Relaxed crystal structures

U3Fe2C5 (I4/mmm), relaxed in r2SCAN:
{"group": "I4/mmm", "cell": {"a": 3.49, "c": 20.432}, "sites": [["U", "2a", 0, 0, 0], ["U", "4e", 0, 0, 0.3716], ["Fe", "4d", 0, 0.5, 0.25], ["C", "2b", 0, 0, 0.5], ["C", "4e", 0, 0, 0.1143], ["C", "4e", 0, 0, 0.1855]]}

UBC (Cmcm), no spin, relaxed in r2SCAN:
{"group": "Cmcm", "cell": {"a": 3.621, "b": 11.914, "c": 3.288}, "sites": [["U", "4c", 0, 0.1376, 0.25], ["B", "4c", 0, 0.4657, 0.25], ["C", "4c", 0, 0.3335, 0.25]]}

U5B2C5 (Cmmm), relaxed in r2SCAN:
{"group": "Cmmm", "cell": {"a": 3.405, "b": 27.367, "c": 3.606}, "sites": [["U", "2a", 0, 0, 0], ["U", "4j", 0, 0.4072, 0.5], ["U", "4i", 0, 0.1892, 0], ["B", "4j", 0, 0.2653, 0.5], ["C", "2c", 0.5, 0, 0.5], ["C", "4i", 0, 0.0926, 0], ["C", "4j", 0, 0.3226, 0.5]]}

U4TiC3 (R-3m), relaxed in r2SCAN:
{"group": "R-3m", "cell": {"a": 3.375, "c": 35.313}, "sites": [["U", "6c", 0, 0, 0.2575], ["U", "6c", 0, 0, 0.124], ["Ti", "3a", 0, 0, 0], ["C", "6c", 0, 0, 0.3687], ["C", "3b", 0, 0, 0.5]]}

U2BC (C2/m), relaxed in r2SCAN:
{"group": "C2/m", "cell": {"a": 10.984, "b": 3.346, "c": 6.248, "beta": 104.91}, "sites": [["U", "4i", 0.4493, 0, 0.2875], ["U", "4i", 0.8707, 0, 0.7217], ["B", "4i", 0.244, 0, 0.9359], ["C", "4i", 0.2063, 0, 0.6754]]}

U2BC (C2/m), relaxed in PBE:
{"group": "C2/m", "cell": {"a": 10.838, "b": 3.287, "c": 6.191, "beta": 85.51}, "sites": [["U", "4i", 0.4526, 0, 0.8134], ["U", "4i", 0.8634, 0, 0.3166], ["B", "4i", 0.2342, 0, 0.0619], ["C", "4i", 0.2014, 0, 0.3149]]}

U2BC (Cmcm), relaxed in PBE:
{"group": "Cmcm", "cell": {"a": 3.629, "b": 19.433, "c": 3.268}, "sites": [["U", "4c", 0, 0.0837, 0.25], ["U", "4c", 0, 0.2817, 0.25], ["B", "4c", 0, 0.4794, 0.25], ["C", "4c", 0, 0.3988, 0.25]]}

U5ZrC3 (P3m1), relaxed in r2SCAN:
{"group": "P3m1", "cell": {"a": 3.442, "c": 13.611}, "sites": [["Zr", "1a", 0, 0, 0], ["C", "1b", "1/3", "2/3", 0.101], ["U", "1c", "2/3", "1/3", 0.207], ["U", "1a", 0, 0, 0.328], ["C", "1b", "1/3", "2/3", 0.4372], ["U", "1c", "2/3", "1/3", 0.5483], ["U", "1a", 0, 0, 0.6676], ["U", "1b", "1/3", "2/3", 0.7927], ["C", "1c", "2/3", "1/3", 0.8973]]}

U2PtC2 (I4/mmm), relaxed in r2SCAN:
{"group": "I4/mmm", "cell": {"a": 3.55, "c": 12.593}, "sites": [["U", "4e", 0, 0, 0.3508], ["Pt", "2a", 0, 0, 0], ["C", "4e", 0, 0, 0.1674]]}
